Relaxed structures from a DFT study of Ti at the Σ11 (113)[1-10] symmetric tilt grain boundary in fcc Rh

They can include metastable forms and reference structures, such as a clean host or a free molecule. Learned potentials proposed many of the starting structures, and made any amorphous part.

A periodic cell (Rh167Ti), relaxed in r2SCAN with the first 21 atoms held:
168
Lattice="9.4061 4.4566 0 0 8.9132 0 0 0 27.7499" pbc="T T T"
Rh 1.344 3.24 0
Rh 4.031 3.24 0
Rh 6.719 3.24 0
Rh 0 7.696 0
Rh 2.687 7.696 0
Rh 5.375 7.696 0
Rh 8.062 7.696 0
Rh 0 1.211 1.266
Rh 1.344 5.667 1.266
Rh 4.031 5.668 1.266
Rh 6.719 5.668 1.266
Rh 2.687 10.124 1.266
Rh 5.375 10.124 1.266
Rh 8.062 10.124 1.266
Rh 0 1.211 26.484
Rh 1.344 5.667 26.484
Rh 4.031 5.668 26.484
Rh 6.719 5.668 26.484
Rh 2.687 10.124 26.484
Rh 5.375 10.124 26.484
Rh 8.062 10.124 26.484
Rh 2.686 3.651 2.325
Rh 5.373 3.651 2.326
Rh 1.342 8.106 2.327
Rh 4.03 8.106 2.326
Rh 6.717 8.108 2.326
Rh 9.404 8.108 2.325
Rh 8.06 12.562 2.326
Rh 1.343 1.63 3.505
Rh 2.688 6.086 3.507
Rh 5.378 6.087 3.51
Rh 8.062 6.086 3.505
Rh 4.03 10.543 3.505
Rh 6.715 10.544 3.51
Rh 9.405 10.542 3.508
Rh 1.342 4.053 4.646
Rh 4.029 4.053 4.645
Rh 6.718 4.053 4.644
Rh 0 8.51 4.645
Rh 2.685 8.509 4.645
Rh 5.373 8.509 4.644
Rh 8.062 8.51 4.645
Rh 0 2.029 5.789
Rh 2.683 2.029 5.789
Rh 1.341 6.484 5.791
Rh 4.029 6.485 5.79
Rh 6.718 6.485 5.791
Rh 5.371 10.942 5.791
Rh 8.06 10.941 5.79
Rh 2.686 4.46 6.94
Rh 5.375 4.462 6.936
Rh 8.064 4.46 6.934
Rh 1.342 8.92 6.941
Rh 4.027 8.917 6.934
Rh 6.716 8.919 6.936
Rh 9.404 8.916 6.94
Rh 1.343 2.442 8.092
Rh 4.044 2.434 8.063
Rh 2.688 6.892 8.083
Rh 5.374 6.891 8.083
Rh 8.048 6.891 8.063
Rh 6.718 11.347 8.082
Rh 9.404 11.348 8.083
Rh 0.003 0.419 9.23
Rh 1.342 4.868 9.24
Rh 4.027 4.869 9.234
Rh 6.717 4.869 9.231
Rh 2.681 9.332 9.23
Rh 5.374 9.326 9.232
Rh 8.064 9.325 9.234
Rh 0.012 2.84 10.378
Rh 2.672 2.84 10.378
Rh 5.367 2.842 10.366
Rh 1.342 7.27 10.363
Rh 4.032 7.314 10.355
Rh 6.723 7.298 10.366
Rh 8.058 11.77 10.354
Rh 8.071 5.281 11.544
Rh 4.02 9.737 11.544
Rh 1.342 0.831 11.568
Rh 0.005 5.26 11.564
Rh 2.678 5.26 11.564
Rh 5.37 5.274 11.551
Rh 6.721 9.731 11.551
Rh 4.025 3.242 12.607
Rh 6.74 3.257 12.607
Rh -0.001 7.71 12.608
Rh 2.683 7.71 12.608
Rh 5.348 7.713 12.606
Rh 8.064 7.698 12.607
Ti 1.342 3.245 12.655
Rh 1.34 5.697 13.876
Rh 4.024 5.672 13.871
Rh 6.709 5.685 13.874
Rh 9.379 5.687 13.865
Rh 2.707 10.145 13.866
Rh 5.377 10.142 13.874
Rh 8.062 10.128 13.871
Rh 1.34 3.288 15.111
Rh 4.024 3.259 15.141
Rh 6.722 3.255 15.14
Rh 2.685 7.714 15.149
Rh 5.365 7.712 15.14
Rh 8.062 7.716 15.141
Rh 9.402 12.17 15.149
Rh 1.342 0.829 16.186
Rh 0 5.272 16.203
Rh 2.685 5.272 16.203
Rh 5.374 5.276 16.199
Rh 8.065 5.279 16.202
Rh 4.025 9.735 16.202
Rh 6.716 9.732 16.198
Rh 2.691 2.831 17.396
Rh 5.375 2.839 17.378
Rh 1.342 7.294 17.384
Rh 4.029 7.295 17.384
Rh 6.714 7.295 17.378
Rh 9.398 7.288 17.396
Rh 8.059 11.751 17.385
Rh 0 0.411 18.519
Rh 1.342 4.867 18.522
Rh 4.03 4.869 18.521
Rh 6.716 4.87 18.523
Rh 2.684 9.324 18.519
Rh 5.374 9.327 18.523
Rh 8.059 9.326 18.521
Rh 1.342 2.438 19.668
Rh 4.03 2.439 19.666
Rh 2.687 6.894 19.668
Rh 5.374 6.895 19.667
Rh 8.061 6.895 19.665
Rh 6.718 11.352 19.667
Rh 9.404 11.351 19.668
Rh 2.686 4.461 20.814
Rh 5.373 4.462 20.813
Rh 8.061 4.461 20.813
Rh 1.342 8.918 20.812
Rh 4.029 8.918 20.813
Rh 6.716 8.919 20.813
Rh 9.404 8.918 20.814
Rh 2.684 2.029 21.96
Rh 1.341 6.485 21.959
Rh 4.029 6.485 21.96
Rh 6.718 6.486 21.957
Rh 9.404 6.485 21.96
Rh 5.37 10.943 21.956
Rh 8.059 10.942 21.96
Rh 1.342 4.055 23.105
Rh 4.03 4.055 23.104
Rh 6.717 4.055 23.103
Rh 2.686 8.511 23.104
Rh 5.373 8.511 23.104
Rh 8.061 8.512 23.104
Rh 9.404 12.968 23.104
Rh 1.342 1.63 24.244
Rh 2.686 6.086 24.244
Rh 5.373 6.086 24.244
Rh 8.06 6.087 24.243
Rh 4.03 10.543 24.243
Rh 6.717 10.543 24.244
Rh 9.405 10.543 24.244
Rh 2.686 3.649 25.425
Rh 5.373 3.649 25.425
Rh 1.341 8.106 25.424
Rh 4.029 8.106 25.424
Rh 6.716 8.106 25.424
Rh 9.403 8.106 25.425
Rh 8.06 12.562 25.424

A periodic cell (Rh167Ti), relaxed in r2SCAN with the first 21 atoms held:
168
Lattice="9.4061 4.4566 0 0 8.9132 0 0 0 27.7499" pbc="T T T"
Rh 1.344 3.24 0
Rh 4.031 3.24 0
Rh 6.719 3.24 0
Rh 0 7.696 0
Rh 2.687 7.696 0
Rh 5.375 7.696 0
Rh 8.062 7.696 0
Rh 0 1.211 1.266
Rh 1.344 5.667 1.266
Rh 4.031 5.668 1.266
Rh 6.719 5.668 1.266
Rh 2.687 10.124 1.266
Rh 5.375 10.124 1.266
Rh 8.062 10.124 1.266
Rh 0 1.211 26.484
Rh 1.344 5.667 26.484
Rh 4.031 5.668 26.484
Rh 6.719 5.668 26.484
Rh 2.687 10.124 26.484
Rh 5.375 10.124 26.484
Rh 8.062 10.124 26.484
Rh 2.686 3.65 2.325
Rh 5.372 3.651 2.324
Rh 1.343 8.107 2.325
Rh 4.028 8.107 2.325
Rh 6.716 8.106 2.323
Rh 9.405 8.108 2.324
Rh 8.062 12.563 2.323
Rh 1.344 1.631 3.505
Rh 2.687 6.086 3.507
Rh 5.374 6.086 3.506
Rh 8.063 6.087 3.507
Rh 4.029 10.544 3.505
Rh 6.716 10.544 3.506
Rh 9.405 10.543 3.506
Rh 1.342 4.054 4.647
Rh 4.03 4.054 4.648
Rh 6.719 4.055 4.644
Rh 0.001 8.511 4.642
Rh 2.686 8.512 4.65
Rh 5.371 8.511 4.642
Rh 8.059 8.511 4.644
Rh 2.685 2.036 5.792
Rh 1.34 6.486 5.792
Rh 4.03 6.486 5.791
Rh 6.716 6.484 5.79
Rh 9.393 6.485 5.772
Rh 5.382 10.942 5.772
Rh 8.06 10.941 5.79
Rh 0 4.464 6.941
Rh 2.686 4.461 6.945
Rh 5.372 4.464 6.941
Rh 8.061 4.465 6.94
Rh 1.346 8.927 6.939
Rh 4.026 8.927 6.939
Rh 6.717 8.921 6.941
Rh 1.348 2.44 8.095
Rh 4.025 2.44 8.096
Rh 2.687 6.872 8.074
Rh 5.38 6.918 8.073
Rh 8.065 6.899 8.081
Rh 6.715 11.355 8.081
Rh 9.399 11.375 8.072
Rh 0.006 0.425 9.231
Rh 1.351 4.86 9.237
Rh 4.02 4.86 9.237
Rh 6.716 4.874 9.229
Rh 2.686 9.34 9.242
Rh 5.365 9.338 9.231
Rh 8.062 9.331 9.229
Rh 0.009 2.84 10.364
Ti 2.686 2.847 10.382
Rh 5.361 2.84 10.364
Rh 1.347 7.297 10.369
Rh 4.023 7.297 10.369
Rh 6.688 7.295 10.366
Rh 8.088 11.752 10.366
Rh 1.348 0.833 11.549
Rh 0.004 5.263 11.543
Rh 2.685 5.267 11.549
Rh 5.367 5.263 11.543
Rh 8.064 5.271 11.546
Rh 4.023 9.746 11.549
Rh 6.714 9.727 11.546
Rh 1.33 3.263 12.604
Rh 4.04 3.263 12.604
Rh 6.72 3.251 12.603
Rh 2.684 7.742 12.622
Rh 5.376 7.689 12.618
Rh 8.055 7.708 12.603
Rh 9.399 12.146 12.618
Rh 1.342 5.679 13.875
Rh 4.024 5.679 13.875
Rh 6.71 5.685 13.87
Rh 9.399 5.686 13.874
Rh 2.683 10.143 13.861
Rh 5.374 10.143 13.874
Rh 8.062 10.142 13.869
Rh 6.714 3.256 15.141
Rh 2.684 7.706 15.145
Rh 5.372 7.714 15.144
Rh 8.06 7.713 15.141
Rh 9.403 12.17 15.145
Rh 1.346 3.25 15.153
Rh 4.022 3.249 15.153
Rh 1.341 0.817 16.2
Rh 2.686 5.272 16.201
Rh 5.373 5.272 16.202
Rh 8.059 5.272 16.199
Rh 4.031 9.73 16.2
Rh 6.719 9.729 16.198
Rh 9.404 9.729 16.201
Rh 2.685 2.837 17.39
Rh 5.375 2.835 17.383
Rh 1.341 7.293 17.382
Rh 4.029 7.293 17.382
Rh 6.717 7.292 17.383
Rh 9.402 7.292 17.383
Rh 8.059 11.749 17.383
Rh 1.341 4.869 18.523
Rh 4.03 4.869 18.524
Rh 6.717 4.867 18.522
Rh 9.403 4.868 18.522
Rh 2.685 9.323 18.522
Rh 5.373 9.324 18.522
Rh 8.06 9.324 18.522
Rh 1.343 2.437 19.665
Rh 4.029 2.437 19.665
Rh 2.686 6.895 19.667
Rh 5.375 6.894 19.667
Rh 8.061 6.893 19.668
Rh 6.717 11.35 19.668
Rh 9.404 11.351 19.668
Rh 2.685 4.461 20.813
Rh 5.373 4.461 20.813
Rh 8.06 4.461 20.813
Rh 1.341 8.918 20.813
Rh 4.03 8.918 20.813
Rh 6.717 8.918 20.813
Rh 9.404 8.917 20.813
Rh 2.685 2.028 21.959
Rh 1.341 6.485 21.959
Rh 4.029 6.485 21.959
Rh 6.716 6.485 21.96
Rh 9.403 6.485 21.96
Rh 5.372 10.941 21.96
Rh 8.06 10.941 21.96
Rh 1.342 4.055 23.104
Rh 4.029 4.055 23.104
Rh 6.717 4.054 23.104
Rh 2.686 8.511 23.103
Rh 5.373 8.511 23.104
Rh 8.061 8.511 23.104
Rh 9.404 12.968 23.104
Rh 1.342 1.629 24.243
Rh 2.686 6.086 24.244
Rh 5.374 6.086 24.244
Rh 8.061 6.086 24.243
Rh 4.03 10.543 24.244
Rh 6.718 10.543 24.244
Rh 9.405 10.543 24.244
Rh 2.685 3.649 25.425
Rh 5.373 3.649 25.425
Rh 1.342 8.106 25.424
Rh 4.029 8.106 25.424
Rh 6.716 8.106 25.425
Rh 9.404 8.105 25.425
Rh 8.06 12.562 25.426

A periodic cell (Rh167Ti), relaxed in r2SCAN with the first 21 atoms held:
168
Lattice="9.4061 4.4566 0 0 8.9132 0 0 0 27.7499" pbc="T T T"
Rh 1.344 3.24 0
Rh 4.031 3.24 0
Rh 6.719 3.24 0
Rh 0 7.696 0
Rh 2.687 7.696 0
Rh 5.375 7.696 0
Rh 8.062 7.696 0
Rh 0 1.211 1.266
Rh 1.344 5.667 1.266
Rh 4.031 5.668 1.266
Rh 6.719 5.668 1.266
Rh 2.687 10.124 1.266
Rh 5.375 10.124 1.266
Rh 8.062 10.124 1.266
Rh 0 1.211 26.484
Rh 1.344 5.667 26.484
Rh 4.031 5.668 26.484
Rh 6.719 5.668 26.484
Rh 2.687 10.124 26.484
Rh 5.375 10.124 26.484
Rh 8.062 10.124 26.484
Rh 2.686 3.65 2.326
Rh 5.375 3.651 2.328
Rh 1.342 8.107 2.324
Rh 4.029 8.107 2.324
Rh 6.715 8.108 2.329
Rh 9.404 8.107 2.326
Rh 8.061 12.563 2.324
Rh 1.343 1.63 3.507
Rh 0 6.086 3.506
Rh 2.686 6.086 3.506
Rh 5.373 6.086 3.505
Rh 8.062 6.087 3.506
Rh 4.03 10.544 3.506
Rh 6.718 10.543 3.505
Rh 1.342 4.053 4.646
Rh 4.029 4.054 4.645
Rh 6.719 4.055 4.645
Rh 0 8.511 4.644
Rh 2.684 8.511 4.644
Rh 5.372 8.511 4.644
Rh 8.061 8.511 4.645
Rh 2.686 2.029 5.792
Rh 1.341 6.488 5.794
Rh 4.027 6.486 5.788
Rh 6.715 6.488 5.789
Rh 9.403 6.485 5.792
Rh 5.374 10.944 5.789
Rh 8.062 10.943 5.788
Rh 2.688 4.462 6.938
Rh 5.373 4.462 6.937
Rh 8.048 4.461 6.918
Rh 1.342 8.924 6.941
Rh 4.042 8.917 6.918
Rh 6.717 8.918 6.938
Rh 9.402 8.919 6.938
Rh 1.343 2.439 8.089
Rh 4.031 2.438 8.085
Rh 0 6.903 8.081
Rh 2.686 6.903 8.081
Rh 5.375 6.896 8.089
Rh 8.061 6.894 8.084
Rh 6.717 11.352 8.088
Rh 0.006 0.419 9.238
Rh 1.342 4.856 9.222
Rh 4.033 4.89 9.222
Rh 6.721 4.874 9.232
Rh 2.678 9.332 9.238
Rh 5.369 9.331 9.232
Rh 8.056 9.347 9.222
Rh 0 2.828 10.367
Rh 2.683 2.827 10.367
Rh 5.373 2.843 10.371
Rh 1.342 7.304 10.371
Rh 4.018 7.306 10.371
Rh 6.716 7.3 10.371
Rh 8.072 11.762 10.371
Rh 8.071 5.275 11.548
Rh 4.018 9.732 11.549
Ti 1.341 0.822 11.57
Rh 0.008 5.274 11.554
Rh 2.676 5.274 11.554
Rh 5.343 5.277 11.554
Rh 6.747 9.733 11.553
Rh 1.341 3.232 12.6
Rh 4.019 3.248 12.607
Rh 6.718 3.257 12.608
Rh 0.005 7.729 12.603
Rh 2.677 7.728 12.602
Rh 5.37 7.714 12.608
Rh 8.068 7.705 12.607
Rh 0.002 1.237 13.875
Rh 1.34 5.711 13.887
Rh 4.035 5.656 13.891
Rh 6.719 5.682 13.877
Rh 2.677 10.15 13.875
Rh 5.366 10.138 13.876
Rh 8.05 10.113 13.891
Rh 1.341 3.257 15.141
Rh 4.031 3.255 15.141
Rh 6.717 3.255 15.138
Rh 2.687 7.717 15.135
Rh 5.37 7.712 15.138
Rh 8.056 7.711 15.141
Rh 9.399 12.173 15.135
Rh 1.342 0.821 16.197
Rh -0.001 5.275 16.197
Rh 2.685 5.276 16.197
Rh 5.373 5.274 16.206
Rh 8.053 5.27 16.215
Rh 4.037 9.726 16.215
Rh 6.717 9.731 16.205
Rh 2.686 2.835 17.383
Rh 5.375 2.837 17.383
Rh 1.342 7.293 17.381
Rh 4.028 7.292 17.382
Rh 6.714 7.294 17.383
Rh 9.403 7.292 17.383
Rh 8.062 11.748 17.382
Rh 1.342 4.869 18.522
Rh 4.028 4.868 18.523
Rh 6.717 4.869 18.522
Rh 9.405 4.867 18.523
Rh 2.684 9.324 18.523
Rh 5.372 9.325 18.522
Rh 8.062 9.324 18.523
Rh 1.343 2.438 19.667
Rh 4.029 2.437 19.667
Rh 0 6.895 19.667
Rh 2.686 6.895 19.667
Rh 5.373 6.895 19.668
Rh 8.062 6.894 19.667
Rh 6.718 11.351 19.668
Rh 2.686 4.461 20.814
Rh 5.374 4.462 20.811
Rh 8.061 4.461 20.815
Rh 1.342 8.918 20.815
Rh 4.029 8.918 20.815
Rh 6.715 8.918 20.811
Rh 9.404 8.918 20.813
Rh 2.685 2.029 21.959
Rh 1.341 6.485 21.959
Rh 4.028 6.484 21.959
Rh 6.716 6.486 21.959
Rh 9.404 6.485 21.959
Rh 5.372 10.942 21.959
Rh 8.06 10.941 21.959
Rh 1.342 4.055 23.105
Rh 4.029 4.054 23.105
Rh 6.716 4.055 23.103
Rh 2.686 8.511 23.105
Rh 5.374 8.512 23.103
Rh 8.062 8.511 23.105
Rh 9.404 12.967 23.105
Rh 1.342 1.63 24.244
Rh 2.686 6.086 24.244
Rh 5.373 6.087 24.243
Rh 8.061 6.086 24.244
Rh 4.03 10.542 24.244
Rh 6.718 10.543 24.243
Rh 9.405 10.543 24.244
Rh 2.685 3.649 25.425
Rh 5.373 3.649 25.425
Rh 1.341 8.106 25.425
Rh 4.029 8.106 25.425
Rh 6.716 8.106 25.425
Rh 9.404 8.105 25.425
Rh 8.06 12.562 25.425

A periodic cell (Rh167Ti), relaxed in r2SCAN with the first 21 atoms held:
168
Lattice="9.4061 4.4566 0 0 8.9132 0 0 0 27.7499" pbc="T T T"
Rh 1.344 3.24 0
Rh 4.031 3.24 0
Rh 6.719 3.24 0
Rh 0 7.696 0
Rh 2.687 7.696 0
Rh 5.375 7.696 0
Rh 8.062 7.696 0
Rh 0 1.211 1.266
Rh 1.344 5.667 1.266
Rh 4.031 5.668 1.266
Rh 6.719 5.668 1.266
Rh 2.687 10.124 1.266
Rh 5.375 10.124 1.266
Rh 8.062 10.124 1.266
Rh 0 1.211 26.484
Rh 1.344 5.667 26.484
Rh 4.031 5.668 26.484
Rh 6.719 5.668 26.484
Rh 2.687 10.124 26.484
Rh 5.375 10.124 26.484
Rh 8.062 10.124 26.484
Rh 2.686 3.65 2.325
Rh 5.373 3.649 2.324
Rh 1.341 8.106 2.325
Rh 4.03 8.105 2.325
Rh 6.718 8.107 2.326
Rh 9.405 8.106 2.323
Rh 8.06 12.563 2.326
Rh 1.343 1.628 3.506
Rh 2.687 6.084 3.507
Rh 5.375 6.084 3.506
Rh 8.062 6.086 3.507
Rh 4.03 10.541 3.505
Rh 6.718 10.543 3.507
Rh 9.405 10.54 3.506
Rh 1.342 4.051 4.645
Rh 4.031 4.051 4.645
Rh 6.72 4.052 4.647
Rh 0 8.508 4.643
Rh 2.687 8.508 4.643
Rh 5.373 8.507 4.643
Rh 8.059 8.508 4.647
Rh 2.686 2.025 5.79
Rh 1.343 6.482 5.79
Rh 4.028 6.482 5.79
Rh 6.716 6.483 5.789
Rh 9.405 6.484 5.789
Rh 5.372 10.94 5.789
Rh 8.061 10.939 5.789
Rh 2.687 4.457 6.936
Rh 5.374 4.457 6.936
Rh 8.062 4.458 6.936
Rh 1.344 8.914 6.934
Rh 4.029 8.915 6.934
Rh 6.717 8.915 6.936
Rh 9.405 8.914 6.936
Rh 1.342 2.431 8.082
Rh 4.033 2.432 8.082
Rh 0.001 6.89 8.079
Rh 2.688 6.891 8.085
Rh 5.374 6.89 8.079
Rh 8.061 6.891 8.083
Rh 6.72 11.347 8.083
Rh 1.341 4.864 9.227
Rh 4.032 4.864 9.227
Rh 6.718 4.863 9.228
Rh 9.394 4.864 9.209
Rh 2.686 9.324 9.23
Rh 5.385 9.321 9.209
Rh 8.061 9.319 9.229
Rh 0.002 2.834 10.371
Rh 2.686 2.821 10.366
Rh 5.371 2.834 10.371
Rh 1.346 7.293 10.368
Rh 4.027 7.293 10.368
Rh 6.716 7.29 10.373
Rh 8.063 11.747 10.372
Rh 2.687 5.239 11.529
Rh 5.384 5.287 11.537
Rh 9.396 9.744 11.537
Rh 1.348 0.816 11.563
Rh 8.067 5.273 11.55
Rh 4.026 9.729 11.563
Rh 6.713 9.73 11.551
Rh 1.361 3.245 12.612
Rh 4.01 3.246 12.612
Rh 6.712 3.254 12.61
Rh 0.008 7.716 12.61
Rh 2.686 7.707 12.614
Rh 5.364 7.716 12.61
Rh 8.065 7.71 12.61
Rh 0 1.235 13.873
Rh 1.342 5.671 13.873
Rh 4.027 5.672 13.873
Rh 6.688 5.676 13.874
Ti 2.686 10.071 13.874
Rh 5.369 10.147 13.874
Rh 8.087 10.132 13.874
Rh 1.361 3.245 15.138
Rh 4.01 3.245 15.138
Rh 6.712 3.253 15.14
Rh 0.007 7.716 15.14
Rh 2.686 7.706 15.136
Rh 5.364 7.715 15.14
Rh 8.065 7.71 15.14
Rh 1.348 0.817 16.185
Rh 2.687 5.24 16.219
Rh 5.384 5.288 16.212
Rh 8.067 5.274 16.198
Rh 4.026 9.73 16.185
Rh 6.713 9.73 16.198
Rh 9.397 9.745 16.212
Rh 0.002 2.833 17.378
Rh 2.687 2.821 17.382
Rh 5.371 2.833 17.377
Rh 1.346 7.293 17.381
Rh 4.028 7.293 17.381
Rh 6.716 7.29 17.377
Rh 8.063 11.747 17.377
Rh 1.341 4.862 18.522
Rh 4.032 4.862 18.523
Rh 6.718 4.862 18.521
Rh 9.394 4.863 18.541
Rh 2.687 9.323 18.52
Rh 5.385 9.319 18.541
Rh 8.062 9.318 18.521
Rh 1.342 2.432 19.668
Rh 4.033 2.432 19.667
Rh 0.001 6.889 19.671
Rh 2.688 6.891 19.664
Rh 5.374 6.89 19.671
Rh 8.061 6.89 19.667
Rh 6.72 11.347 19.667
Rh -0.001 4.457 20.814
Rh 2.687 4.456 20.814
Rh 5.374 4.457 20.814
Rh 8.062 4.457 20.814
Rh 1.344 8.914 20.816
Rh 4.029 8.914 20.816
Rh 6.717 8.915 20.814
Rh 2.686 2.024 21.96
Rh 1.343 6.481 21.96
Rh 4.029 6.481 21.96
Rh 6.716 6.481 21.961
Rh 9.405 6.482 21.961
Rh 5.373 10.939 21.961
Rh 8.062 10.938 21.961
Rh 1.342 4.052 23.104
Rh 4.031 4.052 23.104
Rh 6.72 4.053 23.103
Rh 0 8.508 23.106
Rh 2.687 8.508 23.106
Rh 5.373 8.508 23.106
Rh 8.059 8.509 23.103
Rh 1.343 1.628 24.245
Rh 2.687 6.083 24.243
Rh 5.375 6.083 24.244
Rh 8.061 6.085 24.243
Rh 4.03 10.541 24.245
Rh 6.718 10.542 24.243
Rh 9.404 10.54 24.244
Rh 2.686 3.648 25.425
Rh 5.372 3.648 25.427
Rh 1.341 8.104 25.426
Rh 4.03 8.104 25.426
Rh 6.717 8.105 25.424
Rh 9.405 8.104 25.427
Rh 8.06 12.562 25.424

A slab (Rh167Ti), relaxed in r2SCAN with the first 21 atoms held:
168
Lattice="9.4061 4.4566 0 0 8.9132 0 0 0 39.15" pbc="T T F"
Rh 1.341 5.662 18.885
Rh 4.028 5.662 18.885
Rh 6.716 5.662 18.885
Rh 9.403 5.662 18.885
Rh 2.685 10.119 18.885
Rh 5.372 10.119 18.885
Rh 8.059 10.119 18.885
Rh 1.341 3.236 20.149
Rh 4.028 3.236 20.149
Rh 6.716 3.236 20.149
Rh 2.685 7.693 20.149
Rh 5.372 7.693 20.149
Rh 8.059 7.693 20.149
Rh 9.403 12.149 20.149
Rh 1.341 5.663 21.413
Rh 4.028 5.664 21.413
Rh 6.716 5.664 21.413
Rh 9.403 5.664 21.413
Rh 2.685 10.12 21.413
Rh 5.372 10.12 21.413
Rh 8.059 10.12 21.413
Rh 1.34 5.709 6.481
Rh 4.027 5.709 6.481
Rh 6.715 5.709 6.481
Rh 9.402 5.709 6.481
Rh 2.683 10.165 6.481
Rh 5.371 10.165 6.481
Rh 8.058 10.165 6.481
Rh 1.341 3.264 7.443
Rh 4.029 3.263 7.444
Rh 6.716 3.263 7.444
Rh 2.685 7.72 7.444
Rh 5.373 7.72 7.443
Rh 8.06 7.72 7.444
Rh 9.404 12.177 7.443
Rh 1.341 0.798 8.65
Rh 2.684 5.255 8.65
Rh 5.372 5.255 8.65
Rh 8.059 5.255 8.65
Rh 4.028 9.711 8.65
Rh 6.716 9.711 8.65
Rh 9.403 9.712 8.65
Rh 2.684 2.843 9.778
Rh 5.372 2.843 9.779
Rh 1.34 7.299 9.779
Rh 4.028 7.299 9.779
Rh 6.715 7.299 9.779
Rh 9.403 7.299 9.779
Rh 8.059 11.756 9.779
Rh 1.341 4.871 10.915
Rh 4.029 4.871 10.915
Rh 6.716 4.871 10.915
Rh 9.403 4.871 10.915
Rh 2.685 9.328 10.915
Rh 5.372 9.328 10.915
Rh 8.06 9.328 10.915
Rh 1.34 2.439 12.054
Rh 4.027 2.439 12.054
Rh 2.684 6.896 12.054
Rh 5.371 6.896 12.054
Rh 8.059 6.896 12.054
Rh 6.715 11.352 12.054
Rh 9.402 11.352 12.054
Rh 2.683 4.463 13.219
Rh 5.371 4.463 13.218
Rh 8.058 4.463 13.219
Rh 1.34 8.92 13.219
Rh 4.027 8.92 13.219
Rh 6.715 8.92 13.219
Rh 9.402 8.92 13.218
Rh 2.683 2.03 14.353
Rh 1.339 6.487 14.353
Rh 4.027 6.487 14.353
Rh 6.714 6.487 14.353
Rh 9.402 6.487 14.353
Rh 5.371 10.944 14.353
Rh 8.058 10.944 14.353
Rh 1.34 4.051 15.505
Rh 4.027 4.051 15.505
Rh 6.715 4.051 15.505
Rh 2.684 8.508 15.505
Rh 5.371 8.508 15.505
Rh 8.059 8.508 15.505
Rh 9.402 12.965 15.505
Rh 1.34 1.626 16.643
Rh 2.684 6.082 16.643
Rh 5.371 6.082 16.643
Rh 8.059 6.082 16.642
Rh 4.028 10.539 16.642
Rh 6.715 10.539 16.642
Rh 9.402 10.539 16.643
Rh 2.684 3.645 17.822
Rh 5.371 3.645 17.821
Rh 1.34 8.101 17.822
Rh 4.027 8.101 17.822
Rh 6.715 8.101 17.822
Rh 9.402 8.102 17.822
Rh 8.059 12.558 17.822
Rh 2.683 3.645 22.472
Rh 5.37 3.645 22.472
Rh 1.34 8.101 22.472
Rh 4.027 8.101 22.473
Rh 6.714 8.101 22.473
Rh 9.402 8.102 22.472
Rh 8.059 12.558 22.473
Rh 1.341 1.626 23.653
Rh 2.684 6.082 23.655
Rh 5.372 6.082 23.654
Rh 8.062 6.082 23.657
Rh 4.026 10.539 23.653
Rh 6.712 10.539 23.657
Rh 9.401 10.538 23.654
Rh 1.34 4.051 24.796
Rh 4.027 4.05 24.797
Rh 6.716 4.053 24.798
Rh -0.001 8.507 24.796
Rh 2.683 8.51 24.801
Rh 5.368 8.508 24.796
Rh 8.057 8.51 24.798
Rh 2.683 2.032 25.94
Rh 1.338 6.482 25.933
Rh 4.027 6.482 25.934
Rh 6.713 6.482 25.935
Rh 9.393 6.482 25.92
Rh 5.379 10.939 25.92
Rh 8.058 10.938 25.935
Rh 2.683 4.456 27.102
Rh 5.368 4.459 27.1
Rh 8.059 4.463 27.1
Rh 1.346 8.921 27.102
Rh 4.021 8.922 27.102
Rh 6.714 8.92 27.1
Rh 9.404 8.916 27.099
Rh 1.344 2.436 28.245
Rh 4.023 2.436 28.245
Rh 2.683 6.868 28.229
Rh 5.377 6.911 28.227
Rh 8.06 6.896 28.244
Rh 6.714 11.352 28.244
Rh 9.396 11.367 28.227
Rh 0.009 0.415 29.374
Rh 1.351 4.847 29.385
Rh 4.016 4.847 29.384
Rh 6.714 4.866 29.37
Rh 2.684 9.348 29.4
Rh 5.358 9.329 29.375
Rh 8.059 9.322 29.37
Rh 0.012 2.817 30.503
Rh 5.354 2.819 30.504
Ti 2.684 2.855 30.547
Rh 1.346 7.274 30.498
Rh 4.02 7.274 30.498
Rh 6.685 7.272 30.501
Rh 8.088 11.729 30.502
Rh 1.339 0.827 31.729
Rh 0.003 5.265 31.704
Rh 2.683 5.287 31.714
Rh 5.366 5.265 31.704
Rh 8.064 5.272 31.701
Rh 4.029 9.739 31.728
Rh 6.711 9.728 31.7
Rh 1.348 3.256 32.666
Rh 4.017 3.256 32.666
Rh 6.727 3.253 32.658
Rh 0.001 7.702 32.675
Rh 5.366 7.703 32.676
Rh 8.044 7.709 32.659
Rh 2.683 7.751 32.678
